Relaxed structures from a DFT study of In on Si's site at the 90° Shockley partial in Si (Fd-3m)

They can include metastable forms and reference structures, such as a clean host or a free molecule. Learned potentials proposed many of the starting structures, and made any amorphous part.

The defect in the dipole's cell (InSi575, charge +1), relaxed in r2SCAN:
576
Lattice="18.8433 -18.9121 -0.0004 21.0148 18.9121 -0.0003 0 0 15.3992" pbc="T T T"
Si 16.45 -12.984 0.046
Si 23.079 -12.994 0.044
Si 18.667 -12.201 0.038
Si 25.253 -12.164 0.037
Si 11.929 -9.834 0.034
Si 14.169 -9.039 0
Si 9.704 -5.78 0.046
Si 26.255 9.063 0
Si 28.493 9.867 0.033
Si 15.16 12.162 0.028
Si 21.749 12.213 0.033
Si 17.33 13.005 0.03
Si 23.965 13 0.044
Si 21.001 -16.15 0.098
Si 16.55 -15.345 0.089
Si 7.473 -6.647 0.05
Si 9.694 -3.366 0.066
Si 31.761 -2.868 0.111
Si 5.061 -2.745 0.105
Si 35.348 2.773 0.1
Si 8.646 2.894 0.127
Si 30.71 3.426 0.096
Si 4.336 3.566 0.099
Si 30.708 5.832 0.06
Si 32.947 6.681 0.053
Si 17.219 15.36 0.081
Si 23.863 15.359 0.086
Si 19.402 16.163 0.084
Si 37.895 -0.399 0.152
Si 2.469 0.405 0.184
Si 35.607 0.409 0.207
Si 4.729 -0.392 0.257
Si 9.091 0.617 0.532
Si 31.291 -0.605 0.601
Si 11.362 0.626 1.422
Si 29.032 -0.622 1.496
Si 15.75 -0.395 1.69
Si 24.653 0.41 1.735
Si 26.363 -5.937 1.849
Si 26.418 -3.6 1.821
Si 13.149 -3.468 1.823
Si 19.896 -3.543 1.831
Si 28.63 -2.912 1.804
Si 15.451 -2.739 1.818
Si 22.131 -2.738 1.825
Si 22.4 -0.388 1.772
Si 18.015 0.394 1.754
Si 18.291 2.742 1.813
Si 24.969 2.756 1.832
Si 11.777 2.907 1.782
Si 20.526 3.55 1.828
Si 27.265 3.5 1.847
Si 13.992 3.591 1.801
Si 14.054 5.929 1.841
Si 15.292 -9.832 1.929
Si 21.942 -9.848 1.918
Si 28.519 -9.805 1.866
Si 17.524 -9.052 1.917
Si 24.138 -9.045 1.908
Si 30.736 -6.799 1.864
Si 17.556 -6.69 1.876
Si 24.157 -6.702 1.87
Si 19.789 -5.902 1.869
Si 13.085 -5.847 1.878
Si 20.633 5.909 1.865
Si 27.334 5.879 1.891
Si 16.259 6.698 1.862
Si 22.865 6.701 1.877
Si 9.685 6.792 1.859
Si 16.28 9.042 1.9
Si 22.897 9.065 1.915
Si 11.903 9.798 1.865
Si 18.474 9.854 1.91
Si 25.128 9.851 1.929
Si 18.434 12.21 1.95
Si 17.688 -16.139 2.017
Si 19.887 -15.349 2.015
Si 13.088 -13.004 1.981
Si 19.781 -12.994 1.969
Si 15.316 -12.202 1.966
Si 21.98 -12.202 1.962
Si 10.813 -9.013 1.96
Si 10.826 -6.61 1.96
Si 32.911 -5.982 1.956
Si 6.315 -5.88 1.979
Si 32.848 -3.647 2.018
Si 6.24 -3.51 2.016
Si 34.977 -2.756 2.024
Si 8.463 -2.645 2.026
Si 31.954 2.674 2.04
Si 5.436 2.768 2.034
Si 34.175 3.535 2.017
Si 7.566 3.657 2.038
Si 7.506 5.988 1.967
Si 29.589 6.654 1.973
Si 29.606 9.054 1.964
Si 25.104 12.222 1.964
Si 20.632 13.004 1.962
Si 20.521 15.36 2.005
Si 22.721 16.153 2.014
Si 1.385 -0.402 2.091
Si 38.977 0.41 2.08
Si 34.6 -0.41 2.187
Si 5.803 0.423 2.202
Si 8.083 -0.31 2.389
Si 32.327 0.338 2.429
Si 12.378 -0.303 3.418
Si 28.033 0.323 3.473
Si 25.744 -0.398 3.623
Si 14.675 0.405 3.592
Si 29.647 -3.757 3.745
Si 25.417 -2.743 3.735
Si 12.025 -2.643 3.74
Si 19.082 -0.399 3.692
Si 21.335 0.411 3.703
Si 15.001 2.747 3.718
Si 17.225 3.534 3.742
Si 10.773 3.754 3.733
Si 18.636 -9.839 3.846
Si 25.223 -9.829 3.837
Si 27.42 -9.057 3.792
Si 14.168 -9.04 3.849
Si 20.851 -9.049 3.837
Si 14.196 -6.661 3.808
Si 20.881 -6.691 3.798
Si 27.422 -6.738 3.776
Si 29.641 -6.062 3.775
Si 16.451 -5.898 3.795
Si 23.095 -5.89 3.789
Si 16.551 -3.537 3.75
Si 23.197 -3.533 3.753
Si 18.812 -2.75 3.751
Si 28.397 2.667 3.758
Si 21.609 2.762 3.754
Si 23.869 3.553 3.762
Si 17.328 5.889 3.78
Si 23.969 5.916 3.801
Si 10.779 6.058 3.772
Si 12.999 6.732 3.771
Si 19.54 6.697 3.794
Si 26.221 6.687 3.819
Si 13.002 9.051 3.791
Si 19.571 9.057 3.83
Si 15.198 9.829 3.828
Si 21.785 9.85 3.844
Si 21.005 -16.15 3.945
Si 16.554 -15.342 3.936
Si 16.455 -12.982 3.895
Si 23.081 -12.993 3.892
Si 18.67 -12.199 3.888
Si 25.254 -12.163 3.885
Si 11.928 -9.837 3.882
Si 7.471 -6.642 3.902
Si 9.703 -5.778 3.896
Si 9.693 -3.364 3.916
Si 35.358 2.766 3.949
Si 30.725 3.396 3.928
Si 4.338 3.567 3.948
Si 30.717 5.812 3.902
Si 32.948 6.677 3.901
Si 26.252 9.067 3.853
Si 28.489 9.874 3.885
Si 15.168 12.164 3.872
Si 21.751 12.211 3.881
Si 17.34 13 3.883
Si 23.965 13 3.893
Si 17.239 15.353 3.935
Si 23.864 15.359 3.933
Si 19.415 16.163 3.94
Si 31.772 -2.889 3.961
Si 5.061 -2.746 3.952
Si 37.941 -0.392 4.026
Si 2.473 0.405 4.02
Si 8.646 2.895 3.976
Si 4.731 -0.391 4.097
Si 35.684 0.409 4.081
Si 31.327 -0.615 4.392
Si 9.087 0.617 4.382
Si 29.069 -0.622 5.31
Si 11.359 0.625 5.272
Si 15.75 -0.395 5.545
Si 28.643 -2.905 5.644
Si 22.42 -0.386 5.618
Si 18.015 0.395 5.613
Si 24.682 0.409 5.571
Si 11.776 2.906 5.632
Si 28.519 -9.805 5.714
Si 30.738 -6.797 5.708
Si 17.558 -6.688 5.725
Si 24.162 -6.697 5.718
Si 19.791 -5.899 5.717
Si 26.367 -5.931 5.696
Si 13.085 -5.847 5.728
Si 26.429 -3.593 5.662
Si 13.149 -3.468 5.673
Si 19.899 -3.54 5.68
Si 15.451 -2.738 5.67
Si 22.134 -2.735 5.673
Si 18.289 2.744 5.668
Si 24.977 2.755 5.68
Si 27.275 3.491 5.689
Si 13.992 3.591 5.651
Si 20.525 3.55 5.684
Si 14.054 5.928 5.69
Si 20.631 5.91 5.719
Si 27.339 5.873 5.737
Si 16.261 6.692 5.708
Si 22.864 6.702 5.732
Si 9.684 6.791 5.708
Si 16.286 9.032 5.742
Si 11.903 9.799 5.713
Si 13.093 -13.004 5.828
Si 19.787 -12.989 5.817
Si 15.32 -12.2 5.814
Si 21.984 -12.197 5.811
Si 15.294 -9.83 5.777
Si 21.946 -9.844 5.766
Si 10.813 -9.012 5.807
Si 17.526 -9.05 5.766
Si 24.141 -9.041 5.757
Si 10.826 -6.609 5.809
Si 32.918 -5.993 5.802
Si 6.312 -5.878 5.831
Si 7.505 5.987 5.816
Si 29.593 6.651 5.809
Si 22.896 9.066 5.768
Si 29.607 9.052 5.808
Si 18.478 9.849 5.76
Si 25.126 9.852 5.782
Si 18.442 12.204 5.8
Si 25.102 12.223 5.816
Si 20.639 13 5.812
Si 17.7 -16.135 5.864
Si 19.895 -15.344 5.863
Si 32.864 -3.66 5.863
Si 6.238 -3.507 5.867
Si 34.989 -2.759 5.87
Si 8.461 -2.645 5.877
Si 1.422 -0.398 5.942
Si 39.041 0.42 5.927
Si 31.965 2.664 5.879
Si 5.434 2.768 5.884
Si 34.183 3.536 5.862
Si 7.564 3.656 5.888
Si 20.535 15.355 5.854
Si 22.73 16.153 5.866
Si 34.628 -0.41 6.031
Si 5.793 0.421 6.053
Si 8.076 -0.31 6.239
Si 32.348 0.323 6.226
Si 12.375 -0.303 7.268
Si 28.069 0.318 7.309
Si 14.67 0.405 7.442
Si 19.099 -0.399 7.545
Si 25.773 -0.399 7.463
Si 27.42 -9.057 7.641
Si 20.884 -6.688 7.646
Si 27.424 -6.737 7.622
Si 29.643 -6.062 7.621
Si 16.454 -5.896 7.645
Si 23.097 -5.888 7.637
Si 29.655 -3.757 7.586
Si 16.554 -3.535 7.601
Si 23.202 -3.531 7.598
Si 18.817 -2.748 7.602
Si 25.424 -2.741 7.577
Si 12.024 -2.643 7.59
Si 21.362 0.409 7.555
Si 14.999 2.748 7.569
Si 28.41 2.666 7.603
Si 21.617 2.761 7.606
Si 17.222 3.538 7.595
Si 23.879 3.547 7.614
Si 10.772 3.752 7.582
Si 17.324 5.894 7.634
Si 10.778 6.056 7.621
Si 12.997 6.732 7.62
Si 19.538 6.699 7.647
Si 13 9.051 7.639
Si 16.462 -12.975 7.743
Si 23.08 -12.993 7.743
Si 18.676 -12.194 7.736
Si 25.254 -12.163 7.735
Si 11.931 -9.832 7.73
Si 18.64 -9.835 7.695
Si 25.223 -9.829 7.686
Si 14.171 -9.036 7.697
Si 20.854 -9.046 7.686
Si 14.199 -6.658 7.657
Si 9.703 -5.779 7.746
Si 30.721 5.826 7.741
Si 23.974 5.912 7.653
Si 26.227 6.68 7.668
Si 32.955 6.684 7.746
Si 19.569 9.058 7.684
Si 26.255 9.062 7.703
Si 15.203 9.809 7.67
Si 21.783 9.852 7.697
Si 28.491 9.87 7.733
Si 15.181 12.135 7.705
Si 21.75 12.212 7.735
Si 17.344 12.994 7.73
Si 23.964 13.001 7.746
Si 21.003 -16.15 7.798
Si 16.566 -15.333 7.782
Si 7.471 -6.645 7.75
Si 9.692 -3.365 7.766
Si 31.786 -2.9 7.797
Si 5.061 -2.745 7.806
Si 35.375 2.775 7.79
Si 8.645 2.894 7.826
Si 30.732 3.418 7.753
Si 4.337 3.567 7.799
Si 17.249 15.347 7.779
Si 23.864 15.361 7.788
Si 19.423 16.16 7.784
Si 37.988 -0.39 7.851
Si 2.472 0.405 7.887
Si 35.759 0.424 7.886
Si 4.73 -0.39 7.958
Si 31.365 -0.621 8.207
Si 9.085 0.616 8.231
Si 29.115 -0.638 9.144
Si 11.357 0.626 9.122
Si 15.749 -0.394 9.391
Si 24.732 0.402 9.427
Si 26.366 -5.936 9.543
Si 26.431 -3.597 9.503
Si 13.149 -3.468 9.523
Si 19.906 -3.538 9.53
Si 28.645 -2.914 9.488
Si 15.451 -2.738 9.519
Si 22.145 -2.735 9.522
Si 22.451 -0.39 9.477
Si 18.014 0.396 9.457
Si 18.29 2.744 9.516
Si 24.992 2.752 9.534
Si 11.774 2.907 9.482
Si 27.292 3.484 9.54
Si 13.99 3.592 9.501
Si 20.526 3.551 9.531
Si 14.052 5.93 9.541
Si 15.302 -9.818 9.627
Si 21.943 -9.846 9.616
Si 28.516 -9.809 9.562
Si 17.533 -9.043 9.616
Si 24.14 -9.044 9.606
Si 30.732 -6.798 9.559
Si 17.563 -6.682 9.575
Si 24.16 -6.7 9.565
Si 32.929 -6.034 9.629
Si 19.796 -5.896 9.567
Si 13.085 -5.847 9.577
Si 20.632 5.911 9.567
Si 27.346 5.868 9.588
Si 16.258 6.699 9.564
Si 22.864 6.702 9.579
Si 9.683 6.788 9.557
Si 16.279 9.043 9.603
Si 22.897 9.065 9.617
Si 11.899 9.798 9.562
Si 18.474 9.852 9.614
Si 25.128 9.852 9.63
Si 17.691 -16.137 9.718
Si 19.889 -15.347 9.715
Si 13.11 -12.976 9.675
Si 19.784 -12.991 9.668
Si 15.334 -12.184 9.662
Si 21.982 -12.2 9.661
Si 10.815 -9.011 9.656
Si 10.826 -6.609 9.658
Si 6.314 -5.88 9.681
Si 32.885 -3.717 9.675
Si 6.239 -3.509 9.718
Si 34.989 -2.762 9.704
Si 8.462 -2.645 9.728
Si 31.997 2.736 9.689
Si 5.434 2.767 9.735
Si 34.209 3.573 9.702
Si 7.564 3.655 9.738
Si 7.504 5.986 9.666
Si 29.599 6.648 9.658
Si 29.61 9.05 9.658
Si 18.437 12.207 9.655
Si 25.103 12.222 9.666
Si 20.634 13.004 9.665
Si 20.527 15.361 9.709
Si 22.725 16.154 9.72
Si 1.399 -0.399 9.808
Si 34.716 -0.398 9.809
Si 39.004 0.414 9.8
Si 5.798 0.422 9.907
Si 32.519 0.435 9.891
Si 8.079 -0.31 10.092
Si 12.375 -0.303 11.117
Si 28.172 0.313 11.18
Si 25.82 -0.422 11.336
Si 14.671 0.405 11.29
Si 29.611 -3.793 11.441
Si 16.555 -3.534 11.45
Si 23.207 -3.535 11.45
Si 25.437 -2.757 11.431
Si 18.818 -2.748 11.449
Si 12.024 -2.643 11.439
Si 19.094 -0.399 11.387
Si 21.354 0.41 11.392
Si 14.999 2.748 11.417
Si 17.222 3.538 11.443
Si 10.772 3.754 11.433
Si 18.638 -9.837 11.546
Si 25.213 -9.841 11.536
Si 27.408 -9.076 11.49
Si 14.173 -9.035 11.548
Si 20.853 -9.049 11.537
Si 27.4 -6.763 11.472
Si 14.2 -6.656 11.507
Si 20.884 -6.691 11.496
Si 29.611 -6.09 11.474
Si 16.455 -5.896 11.494
Si 23.1 -5.893 11.488
Si 28.439 2.672 11.458
Si 21.617 2.761 11.451
Si 23.879 3.55 11.457
Si 17.325 5.894 11.483
Si 23.974 5.913 11.499
Si 10.777 6.058 11.472
Si 12.997 6.734 11.47
Si 19.538 6.699 11.496
Si 26.227 6.682 11.513
Si 12.998 9.054 11.49
Si 19.569 9.058 11.534
Si 15.195 9.83 11.533
Si 21.783 9.852 11.545
Si 21 -16.152 11.649
Si 16.553 -15.339 11.636
Si 16.456 -12.978 11.595
Si 23.075 -12.998 11.593
Si 18.672 -12.197 11.588
Si 25.248 -12.171 11.585
Si 11.933 -9.828 11.58
Si 7.472 -6.646 11.6
Si 9.704 -5.78 11.596
Si 9.693 -3.365 11.616
Si 31.765 -3.049 11.576
Si 35.352 2.778 11.647
Si 30.76 3.413 11.604
Si 4.334 3.563 11.649
Si 30.73 5.825 11.592
Si 32.958 6.69 11.595
Si 26.255 9.063 11.551
Si 28.493 9.868 11.582
Si 15.163 12.165 11.579
Si 21.75 12.212 11.584
Si 17.333 13.003 11.584
Si 23.964 13.001 11.595
Si 17.231 15.359 11.63
Si 23.864 15.36 11.637
Si 19.409 16.166 11.64
Si 5.061 -2.745 11.656
Si 37.924 -0.391 11.733
Si 2.47 0.403 11.738
Si 8.645 2.895 11.676
Si 4.73 -0.392 11.808
Si 35.656 0.419 11.782
In 31.34 -0.573 11.923
Si 9.087 0.617 12.082
Si 11.359 0.626 12.971
Si 28.952 -0.645 13.181
Si 15.75 -0.394 13.239
Si 22.432 -0.389 13.308
Si 18.014 0.396 13.303
Si 24.706 0.405 13.259
Si 11.776 2.907 13.332
Si 13.991 3.592 13.35
Si 28.514 -9.808 13.414
Si 30.724 -6.801 13.409
Si 17.56 -6.686 13.424
Si 24.151 -6.71 13.42
Si 26.356 -5.954 13.399
Si 19.794 -5.9 13.417
Si 13.086 -5.847 13.428
Si 26.412 -3.621 13.37
Si 13.149 -3.468 13.372
Si 19.904 -3.541 13.377
Si 28.628 -2.944 13.362
Si 15.452 -2.738 13.368
Si 22.142 -2.737 13.37
Si 18.29 2.744 13.364
Si 24.987 2.753 13.375
Si 27.285 3.492 13.381
Si 20.526 3.551 13.378
Si 14.052 5.93 13.39
Si 20.632 5.91 13.416
Si 27.344 5.873 13.433
Si 16.258 6.699 13.412
Si 22.865 6.702 13.427
Si 9.683 6.79 13.409
Si 11.898 9.797 13.414
Si 13.093 -12.986 13.528
Si 19.781 -12.994 13.519
Si 15.322 -12.194 13.515
Si 21.979 -12.204 13.512
Si 21.939 -9.851 13.468
Si 15.296 -9.825 13.478
Si 24.135 -9.052 13.458
Si 10.815 -9.013 13.508
Si 17.528 -9.048 13.466
Si 10.827 -6.61 13.509
Si 32.901 -5.987 13.51
Si 6.315 -5.881 13.53
Si 7.503 5.986 13.517
Si 29.599 6.645 13.509
Si 16.279 9.043 13.452
Si 29.61 9.048 13.508
Si 22.897 9.066 13.465
Si 18.473 9.854 13.462
Si 25.128 9.851 13.479
Si 18.434 12.21 13.503
Si 25.103 12.222 13.514
Si 20.633 13.003 13.513
Si 17.686 -16.137 13.569
Si 19.886 -15.349 13.565
Si 32.829 -3.652 13.565
Si 6.24 -3.51 13.567
Si 34.956 -2.757 13.558
Si 8.462 -2.645 13.577
Si 38.998 0.415 13.647
Si 31.953 2.749 13.607
Si 5.434 2.767 13.585
Si 34.191 3.558 13.566
Si 7.564 3.655 13.589
Si 20.523 15.359 13.557
Si 22.722 16.153 13.569
Si 1.396 -0.401 13.655
Si 34.508 -0.422 13.684
Si 5.798 0.421 13.756
Si 8.081 -0.31 13.941
Si 32.237 0.459 14.108
Si 12.377 -0.303 14.966
Si 27.976 0.345 15.079
Si 14.672 0.405 15.139
Si 19.092 -0.4 15.234
Si 25.706 -0.412 15.196
Si 21.351 0.409 15.239
Si 27.42 -9.059 15.344
Si 20.878 -6.695 15.348
Si 27.421 -6.739 15.329
Si 29.642 -6.067 15.33
Si 16.453 -5.898 15.344
Si 23.091 -5.897 15.34
Si 29.644 -3.763 15.309
Si 16.554 -3.536 15.299
Si 23.191 -3.541 15.304
Si 25.414 -2.759 15.286
Si 18.817 -2.75 15.298
Si 12.025 -2.643 15.289
Si 15 2.748 15.267
Si 28.388 2.685 15.315
Si 21.616 2.761 15.298
Si 17.223 3.537 15.292
Si 23.877 3.55 15.304
Si 10.773 3.754 15.283
Si 17.325 5.894 15.332
Si 23.974 5.913 15.347
Si 10.778 6.057 15.322
Si 12.998 6.732 15.32
Si 19.539 6.699 15.344
Si 12.999 9.051 15.34
Si 18.634 -9.841 15.397
Si 25.222 -9.83 15.388
Si 20.849 -9.053 15.387
Si 14.198 -6.659 15.357
Si 26.227 6.682 15.363
Si 19.569 9.059 15.381
Si 15.194 9.828 15.38
Si 21.784 9.852 15.394
